Relaxed surfaces of YCo4B (P6/mmm)

Miller indices refer to the conventional cell with roughly a = 5.0 Å, c = 6.8 Å. A slab's termination, or an adsorbate's site, needn't be the most stable one. Unless it was free, the lattice is the bulk crystal's, which may come from another functional.

A (10-10) slab (6 B, 24 Co and 6 Y atoms, net moment 30.4 μB), relaxed in r2SCAN with the first 12 atoms held:
36
Lattice="4.9886 0 0 0 6.7587 0 0 0 26.991" pbc="T T F"
Co 4.824 0 12.028
B 4.842 3.379 12.039
Co 1.093 1.907 12.774
Co 3.587 1.945 12.774
Co 3.587 4.814 12.774
Co 1.093 4.852 12.774
Co 2.351 0 13.52
B 2.332 3.379 13.509
Y 4.783 0 14.963
Co 2.289 1.945 14.963
Y 4.783 3.379 14.963
Co 2.289 4.814 14.963
B 2.413 3.379 7.683
Co 2.472 0 7.906
Co 1.166 2.008 8.326
Co 3.685 2.044 8.338
Co 3.685 4.715 8.338
Co 1.166 4.751 8.326
Co 4.883 0 8.874
B 4.939 3.379 9.179
Y 2.386 0 10.558
Co 4.897 1.91 10.572
Y 2.391 3.379 10.631
Co 4.897 4.849 10.572
Co 2.281 0 16.421
B 2.299 3.379 16.422
Co 1.061 1.966 17.195
Co 3.539 1.964 17.189
Co 1.061 4.792 17.195
Co 3.539 4.795 17.189
Co 4.803 0 17.723
B 4.791 3.379 18.115
Y 2.317 0 19.211
Co 4.798 1.707 19.297
Co 4.798 5.052 19.297
Y 2.301 3.379 19.37

A (0001) slab (4 B, 16 Co and 4 Y atoms, net moment 19.1 μB), relaxed in r2SCAN with the first 9 atoms held:
24
Lattice="4.9886 0 0 -2.3916 4.378 0 0 0 26.9106" pbc="T T F"
Y 0 0 11.029
B 2.538 1.454 11.029
B 0.059 2.924 11.029
Co 2.494 0 12.464
Co -1.196 2.189 12.464
Co 1.299 2.189 12.502
Y 0 0 14.409
Co 2.556 1.443 14.409
Co 0.041 2.935 14.409
Y 0 0 7.649
Co 2.493 1.481 7.696
Co 0.105 2.897 7.696
Co 2.494 0 9.587
Co -1.196 2.189 9.587
Co 1.299 2.189 9.56
Co 2.494 0 16.333
Co -1.196 2.189 16.333
Co 1.299 2.189 16.313
B 2.543 1.451 17.793
B 0.054 2.927 17.793
Y 0 0 17.866
Co 2.494 0 19.172
Co -1.196 2.189 19.172
Co 1.299 2.189 19.175

A (10-11) slab (12 B, 48 Co and 12 Y atoms, net moment 60.4 μB), relaxed in r2SCAN with the first 26 atoms held:
72
Lattice="4.9886 0 0 0.2055 16.1055 0 0 0 26.3234" pbc="T T F"
Y 2.392 0.456 11.324
Y 4.989 8.509 11.324
Co 4.948 4.077 11.951
Co 2.556 12.13 11.951
Co 4.886 1.66 12.104
Co 2.494 9.713 12.104
Co 1.196 6.115 12.382
Co 3.69 6.083 12.361
Co 1.299 14.136 12.361
Co 3.793 14.167 12.382
B 2.451 7.719 12.545
B 5.048 15.771 12.545
Y 2.392 3.292 13.162
Y 4.989 11.345 13.162
B 4.93 6.919 13.779
B 2.538 14.972 13.779
Co 3.587 0.47 13.942
Co 1.196 8.523 13.942
Co 1.093 0.502 13.962
Co 3.69 8.555 13.962
Co 4.886 4.925 14.219
Co 2.494 12.977 14.219
Co 4.824 2.508 14.373
Co 2.432 10.561 14.373
Y 2.392 6.129 14.999
Y 4.989 14.182 14.999
Y 4.905 2.538 7.681
Co 2.451 6.396 8.424
Co 5.039 12.129 8.507
Co 5.059 14.507 8.507
Co 2.429 4.065 8.563
Co 1.189 0.42 8.79
Co 3.602 0.42 8.787
B 2.403 2.018 8.759
Co 1.245 8.572 8.76
Co 3.761 8.579 8.759
B 5.004 10.097 8.843
Y 4.953 5.672 9.449
Y 2.558 13.686 9.404
B 4.896 1.212 10.1
B 2.508 9.282 10.147
Co 1.144 2.864 10.223
Co 3.676 2.87 10.235
Co 1.304 10.897 10.158
Co 3.726 10.895 10.155
Co 2.491 7.294 10.545
Co 5.087 15.351 10.59
Co 2.429 4.866 10.738
Co 5.025 12.932 10.656
Co 2.354 1.719 15.585
Co 4.89 7.339 15.734
Co 4.953 9.759 15.668
Co 2.498 15.396 15.778
Co 1.108 3.715 16.089
Co 3.64 3.721 16.1
B 4.876 5.373 16.223
Co 1.263 11.796 16.168
Co 3.685 11.794 16.166
B 2.481 13.408 16.177
Y 4.819 0.913 16.875
Y 2.43 9.005 16.92
Co 1.182 6.165 17.536
Co 3.594 6.165 17.534
B 4.973 12.593 17.481
B 2.38 4.567 17.564
Co 1.228 14.112 17.565
Co 3.744 14.118 17.563
Co 2.354 2.52 17.76
Co 4.919 8.184 17.816
Co 4.939 10.561 17.817
Co 2.332 0.188 17.899
Y 4.866 4.047 18.643

A (11-22) slab (12 B, 48 Co and 12 Y atoms, net moment 59.7 μB), relaxed in r2SCAN with the first 26 atoms held:
72
Lattice="8.4612 0 0 0 8.581 0 0 0 27.2371" pbc="T T F"
Co 0.813 4.291 11.455
Co 5.391 0 11.716
Co 0.017 2.145 12.449
Co 0.017 6.436 12.449
Y 2.336 0 12.602
B 6.567 1.441 12.602
Co 2.336 2.828 12.602
Y 6.567 4.291 12.602
Co 2.336 5.753 12.602
B 6.567 7.14 12.602
Co 4.655 2.145 12.755
Co 4.655 6.436 12.755
Co 7.743 0 13.488
Co 3.86 4.291 13.749
Co 6.947 2.145 14.482
Co 6.947 6.436 14.482
Y 5.036 0 14.635
Co 0.805 1.462 14.635
B 5.036 2.849 14.635
Y 0.805 4.291 14.635
B 5.036 5.732 14.635
Co 0.805 7.119 14.635
Co 3.124 2.145 14.788
Co 3.124 6.436 14.788
Co 6.212 4.291 15.521
Co 2.328 0 15.782
Co 0.13 0 7.815
Y 0.921 4.291 8.372
Y 5.429 0 8.499
B 1.147 1.518 8.506
Co 3.123 2.167 8.52
Co 3.123 6.414 8.52
B 1.147 7.063 8.506
Co 5.306 3.01 8.702
Co 5.306 5.571 8.702
Co 7.706 2.092 8.756
Co 7.706 6.489 8.756
Co 2.326 0 9.193
Co 6.931 4.291 9.757
Co 1.56 2.208 10.378
Co 1.56 6.373 10.378
Co 3.834 1.396 10.546
Co 3.834 7.185 10.546
Y 8.122 0 10.56
B 8.082 2.845 10.579
Y 3.772 4.291 10.616
B 8.082 5.736 10.579
Co 6.133 2.142 10.721
Co 6.133 6.439 10.721
Co 5.47 2.149 16.516
Co 5.47 6.432 16.516
Y 7.831 0 16.621
B 3.52 1.445 16.658
Co 7.769 2.895 16.691
Y 3.481 4.291 16.677
Co 7.769 5.686 16.691
B 3.52 7.136 16.658
Co 1.582 2.082 16.859
Co 1.582 6.499 16.859
Co 4.671 0 17.48
Co 0.816 4.291 18.044
Co 6.296 1.28 18.535
Co 3.897 2.199 18.481
Co 3.897 6.382 18.481
Co 6.296 7.301 18.535
Co 0.018 2.124 18.717
B 1.994 2.773 18.732
Y 6.174 4.291 18.738
B 1.994 5.808 18.732
Co 0.018 6.458 18.717
Y 2.22 0 18.865
Co 3.011 4.291 19.423

A (20-21) slab (10 B, 40 Co and 10 Y atoms, net moment 51.1 μB), relaxed in r2SCAN with the first 24 atoms held:
60
Lattice="4.9886 0 0 -2.3916 14.2087 0 0 0 25.3707" pbc="T T F"
Y 0 9.645 10.774
Co 2.432 5.985 11.105
Co 1.196 3.905 11.216
Co 3.69 3.941 11.227
Co 2.494 11.01 11.216
B -0.059 2.314 11.473
Y 0 12.86 11.815
B 2.451 9.197 12.157
Co 4.886 0.501 12.414
Co 1.196 7.605 12.414
Co 3.69 7.569 12.403
Co -0.041 5.526 12.525
Y 2.392 1.866 12.856
Co 2.432 12.415 13.188
Co -0.103 3.231 13.298
Co 1.196 10.335 13.298
Co -1.299 10.371 13.31
B -0.059 8.744 13.556
Y 2.392 5.081 13.897
B -0.146 1.418 14.239
Co -0.103 6.931 14.497
Co -1.299 13.999 14.485
Co 1.196 14.035 14.497
Co -0.041 11.955 14.607
Y 2.522 13.895 7.827
B 0.003 10.523 8.056
Co 2.468 1.604 8.342
Co -1.241 9.043 8.266
Co 1.245 9.041 8.272
Co 2.477 6.879 8.486
Y -0.022 3.239 8.649
Co 1.249 11.619 9.047
Co -1.239 11.621 9.052
Co 2.478 4.678 9.204
Co 0.014 13.636 9.215
B 2.498 10.093 9.418
Y -0.011 6.49 9.719
B 2.44 2.797 9.973
Co 1.152 1.184 10.31
Co 3.7 1.174 10.309
Co 2.503 8.274 10.338
Co 2.512 13.286 10.415
Y 2.402 8.285 14.917
Co 1.087 2.605 15.393
Co 3.598 2.576 15.365
Co -0.099 9.673 15.371
Co -0.12 4.624 15.454
B 2.338 0.954 15.665
Y 2.404 11.486 15.968
B -0.11 7.872 16.287
Co 2.371 4.286 16.524
Co -0.101 13.334 16.544
Co 1.12 6.325 16.666
Co 3.656 6.313 16.684
Y 4.732 0.587 17.039
Co -0.086 11.088 17.202
Co 2.206 1.962 17.321
Co -1.358 8.922 17.428
Co 1.142 8.923 17.424
B 2.386 7.45 17.64

A (10-12) slab (8 B, 32 Co and 8 Y atoms, net moment 40 μB), relaxed in r2SCAN with the first 18 atoms held:
48
Lattice="4.9886 0 0 0.2055 11.0611 0 0 0 25.5967" pbc="T T F"
Co 1.196 1.209 11.259
Co 3.69 1.232 11.289
Y 4.989 4.13 11.461
Y 2.597 9.66 11.461
Co 1.299 7.028 11.633
Co 3.793 7.051 11.663
Co 2.432 2.988 12.343
B 5.048 8.51 12.349
Co 5.091 10.537 12.596
Co 2.494 5.318 13
B 2.538 7.346 13.248
Co 4.948 1.806 13.254
Co 3.793 8.804 13.934
Co 1.299 8.827 13.964
Y 2.392 0.664 14.136
Y 4.989 6.195 14.136
Co 1.196 3.585 14.338
Co 3.69 3.562 14.308
Co 2.549 1.281 7.799
B 2.57 3.228 7.988
Co 5.113 8.748 8.073
Y 5.018 1.968 8.633
Co 1.304 4.674 8.642
Co 3.81 4.691 8.664
Y 2.62 7.585 8.823
Co 1.433 10.483 9.032
Co 3.856 10.457 8.972
Co 5.073 6.417 9.625
B 2.451 0.886 9.691
Co 2.502 2.936 9.952
Co 5.087 8.777 10.335
Co 2.53 5.274 10.55
B 5.135 10.81 10.565
B 2.451 5.045 15.032
Co 5.056 10.581 15.047
Co 2.499 7.078 15.262
Co 4.878 1.858 15.645
B 4.929 3.908 15.906
Co 2.513 9.438 15.972
Co 1.164 5.373 16.565
Co 3.73 5.398 16.625
Y 4.966 8.27 16.774
Co 3.57 0.103 16.932
Co 1.088 0.12 16.955
Y 2.362 2.826 16.963
Co 2.472 7.107 17.523
B 4.81 1.566 17.609
Co 4.831 3.513 17.798

A (11-20) slab (10 B, 40 Co and 10 Y atoms, net moment 50.9 μB), relaxed in r2SCAN with the first 24 atoms held:
60
Lattice="6.7587 0 0 0 8.581 0 0 0 26.7532" pbc="T T F"
Co 1.945 2.145 11.468
Co 4.814 2.145 11.468
Co 1.945 6.436 11.468
Co 4.814 6.436 11.468
Y 0 0 12.74
Y 3.379 0 12.74
Co 0 2.828 12.74
B 3.379 2.849 12.74
Co 1.907 4.291 12.74
Co 4.852 4.291 12.74
B 3.379 5.732 12.74
Co 0 5.753 12.74
Co 1.945 2.145 14.013
Co 4.814 2.145 14.013
Co 1.945 6.436 14.013
Co 4.814 6.436 14.013
Co 1.907 0 15.285
Co 4.852 0 15.285
B 3.379 1.441 15.285
Co 0 1.462 15.285
Y 0 4.291 15.285
Y 3.379 4.291 15.285
Co 0 7.119 15.285
B 3.379 7.14 15.285
Co 2.06 4.291 7.684
Co 4.699 4.291 7.684
Y 3.379 0 7.761
B 3.379 2.862 7.765
Co 0 3.026 7.831
Co 0 5.555 7.831
B 3.379 5.719 7.765
Y 0 0 7.972
Co 1.939 2.105 8.851
Co 4.819 2.105 8.851
Co 1.939 6.476 8.851
Co 4.819 6.476 8.851
Co 1.951 0 10.2
Co 4.808 0 10.2
B 3.379 1.45 10.183
Y 0 4.291 10.233
Y 3.379 4.291 10.206
B 3.379 7.131 10.183
Co 0 1.456 10.266
Co 0 7.125 10.266
Co 1.933 2.102 16.603
Co 4.826 2.102 16.603
Co 1.933 6.479 16.603
Co 4.826 6.479 16.603
Y 0 0 17.735
Y 3.379 0 17.822
B 3.379 2.779 17.893
Co 0 3.002 17.861
Co 2.027 4.291 17.872
Co 4.732 4.291 17.872
Co 0 5.579 17.861
B 3.379 5.802 17.893
Co 1.877 2.229 19.065
Co 4.882 2.229 19.065
Co 1.877 6.352 19.065
Co 4.882 6.352 19.065

A (11-21) slab (10 B, 40 Co and 10 Y atoms, net moment 50.7 μB), relaxed in r2SCAN with the first 21 atoms held:
60
Lattice="8.4004 0 0 4.0176 7.3774 0 0 0 27.043" pbc="T T F"
B 9.612 2.396 11.728
Y 8.157 4.846 11.728
B 6.701 7.296 11.728
Co 3.133 1.861 12.247
Co 7.713 2.087 12.414
Co 5.521 5.775 12.414
Co 5.414 1.515 12.919
Co 3.92 4.03 12.919
Y 10.876 6.461 12.919
Co 10.021 3.458 13.425
Co 7.83 7.147 13.425
Co 6.201 3.684 13.591
Y 1.177 0.699 14.11
B 8.122 3.149 14.11
B 6.65 5.627 14.11
Co 8.57 5.092 14.629
Co 6.941 1.629 14.796
Co 4.75 5.317 14.796
Y 3.896 2.314 15.301
Co 10.851 4.746 15.301
Co 9.358 7.26 15.301
Co 9.196 3.072 7.696
Co 7.096 6.606 7.696
Co 6.826 2.612 8.309
Co 5.558 4.745 8.309
Y 12.287 7.299 8.265
Co 5.396 0.749 8.68
Co 3.239 4.381 8.68
Co 7.881 4.682 8.841
Y 2.729 1.621 9.314
B 9.734 4.028 9.32
B 8.193 6.622 9.32
Co 10.043 5.966 9.759
Co 8.494 2.501 9.995
Co 6.259 6.264 9.995
Co 6.869 0.75 10.521
Co 3.944 5.674 10.521
Y 5.47 3.249 10.629
Co 4.586 0.256 11.035
Co 2.418 3.905 11.035
Co 0.772 0.458 11.208
Co 9.279 3.013 15.793
Co 7.084 6.708 15.793
Co 11.629 6.909 16.031
B 8.061 1.489 16.49
Y 6.587 3.913 16.471
B 5.163 6.367 16.49
Co 1.599 0.95 16.928
Co 6.169 1.062 17.289
Co 3.883 4.91 17.289
Co 3.828 0.729 17.611
Co 2.471 3.013 17.611
Y 9.289 5.518 17.682
Co 8.497 2.609 18.118
Co 6.355 6.214 18.118
Co 4.779 2.839 18.386
B 6.658 2.278 18.749
B 5.185 4.758 18.749
Y 12.358 7.342 18.84
Co 6.914 4.107 19.248

A (11-23) slab (14 B, 56 Co and 14 Y atoms, net moment 69.3 μB), relaxed in r2SCAN with the first 33 atoms held:
84
Lattice="8.581 0 0 4.2905 10.1971 0 0 0 26.7552" pbc="T T F"
Co 1.462 2.574 11.283
Y 4.291 2.574 11.283
Co 7.119 2.574 11.283
Co 8.581 9.601 11.542
Co 2.145 4.816 11.896
Co 6.436 4.816 11.896
B 2.849 6.72 12.127
B 5.732 6.72 12.127
Y 8.581 6.72 12.127
Co 6.436 8.623 12.357
Co 10.726 8.623 12.357
Co 8.581 3.838 12.711
Co 2.828 0.668 12.97
Co 5.753 0.668 12.97
Y 8.581 0.668 12.97
Co 4.291 7.696 13.229
Co 2.145 2.91 13.583
Co 6.436 2.91 13.583
Y 4.291 4.814 13.814
B 7.14 4.814 13.814
B 10.022 4.814 13.814
Co 6.436 6.718 14.044
Co 10.726 6.718 14.044
Co 4.291 1.932 14.398
Co 5.753 8.959 14.657
Y 8.581 8.959 14.657
Co 11.409 8.959 14.657
Co 8.581 5.79 14.916
Co 2.145 1.004 15.27
Co 6.436 1.004 15.27
B 2.849 2.908 15.5
B 5.732 2.908 15.5
Y 8.581 2.908 15.5
Co 4.291 9.664 7.862
Y 4.291 6.464 7.985
Co 7.186 6.306 8.147
Co 9.976 6.306 8.147
Co 4.291 3.217 8.382
Y 4.291 0.1 8.53
Co 6.354 8.595 8.619
Co 10.808 8.595 8.619
B 1.516 0.333 8.741
B 7.065 0.333 8.741
Co 2.202 2.248 9.095
Co 6.379 2.248 9.095
Co 8.581 7.622 9.412
Co 2.823 4.485 9.538
Co 5.758 4.485 9.538
Y 8.581 4.329 9.599
Co 8.581 1.321 9.688
Co 6.412 6.718 10.227
Co 10.75 6.718 10.227
B 7.141 8.626 10.456
B 10.021 8.626 10.456
Y 4.291 8.693 10.47
Co 2.213 0.357 10.649
Co 6.368 0.357 10.649
Co 4.291 5.763 11.025
Co 2.153 4.838 15.743
Co 6.429 4.838 15.743
Co 8.581 0.036 16.095
Y 4.291 7.127 16.274
Co 7.18 7.035 16.366
Co 9.982 7.035 16.366
Co 4.291 3.867 16.562
Co 6.416 9.272 16.928
Co 10.746 9.272 16.928
B 1.444 1.015 17.17
B 7.137 1.015 17.17
Y 4.291 1.046 17.353
Co 2.121 2.923 17.42
Co 6.46 2.923 17.42
Co 3.026 5.29 17.899
Co 5.555 5.29 17.899
Co 8.581 8.285 17.927
Y 8.581 5.059 18.107
Co 8.581 1.93 18.214
Co 6.5 7.334 18.524
Co 10.662 7.334 18.524
B 7.112 9.259 18.82
B 10.05 9.259 18.82
Co 2.043 0.828 18.987
Co 6.538 0.828 18.987
Y 4.291 9.271 18.986

A (21-30) slab (14 B, 56 Co and 14 Y atoms, net moment 71.6 μB), relaxed in r2SCAN with the first 30 atoms held:
84
Lattice="6.7587 0 0 0 13.1208 0 0 0 26.4032" pbc="T T F"
Co 1.907 5.196 11.263
Co 4.852 5.196 11.263
Co 1.945 11.757 11.263
Co 4.814 11.757 11.263
Co 0 3.762 11.546
B 3.379 3.783 11.542
Y 0 0.987 12.095
Y 3.379 0.987 12.095
Co 1.945 7.548 12.095
Co 4.814 7.548 12.095
Co 0 11.334 12.644
B 3.379 11.313 12.648
Co 1.945 3.339 12.927
Co 4.814 3.339 12.927
Co 1.907 9.899 12.927
Co 4.852 9.899 12.927
Co 0 8.465 13.211
B 3.379 8.485 13.207
Y 0 5.69 13.76
Y 3.379 5.69 13.76
Co 1.945 12.251 13.76
Co 4.814 12.251 13.76
Co 0 2.916 14.308
B 3.379 2.895 14.312
Co 1.907 1.481 14.592
Co 4.852 1.481 14.592
Co 1.945 8.042 14.592
Co 4.814 8.042 14.592
Co 0 0.047 14.875
B 3.379 0.067 14.871
B 3.379 10.343 7.69
Co 1.866 2.339 7.986
Co 4.893 2.339 7.986
Co 2.071 8.957 8.017
Co 4.688 8.957 8.017
Co 0 10.224 7.957
B 3.379 7.564 8.375
Co 0 7.8 8.392
Co 2.017 11.329 8.685
Co 4.742 11.329 8.685
Y 3.379 4.782 8.793
Y 0 4.746 8.971
B 3.379 1.972 9.209
Co 0 1.784 9.32
Co 2.014 0.468 9.52
Co 4.744 0.468 9.52
Co 1.923 7.027 9.556
Co 4.835 7.027 9.556
Co 0 12.298 9.675
B 3.379 12.177 9.932
Co 1.953 2.876 10.374
Co 4.806 2.876 10.374
Y 3.379 9.415 10.47
Y 0 9.51 10.526
B 3.379 6.599 10.977
Co 0 6.658 11.017
Y 0 10.394 15.372
Y 3.379 10.399 15.43
Co 1.966 3.795 15.457
Co 4.793 3.795 15.457
Co 0 7.586 15.896
B 3.379 7.569 15.966
Co 1.961 6.148 16.239
Co 4.798 6.148 16.239
Co 0 4.764 16.35
Co 1.957 12.781 16.299
Co 4.802 12.781 16.299
B 3.379 4.683 16.726
Y 0 1.849 17.017
Co 1.942 8.463 17.144
Co 4.816 8.463 17.144
Y 3.379 1.987 17.152
Co 0 12.064 17.658
B 3.379 12.348 17.713
Co 1.689 4.32 17.874
Co 5.069 4.32 17.874
Co 0 9.607 17.943
Co 2.067 10.804 17.993
Co 4.692 10.804 17.993
B 3.379 9.372 18.081
Y 0 6.709 18.423
Y 3.379 6.568 18.61
Co 1.819 13.018 18.749
Co 4.94 13.018 18.749
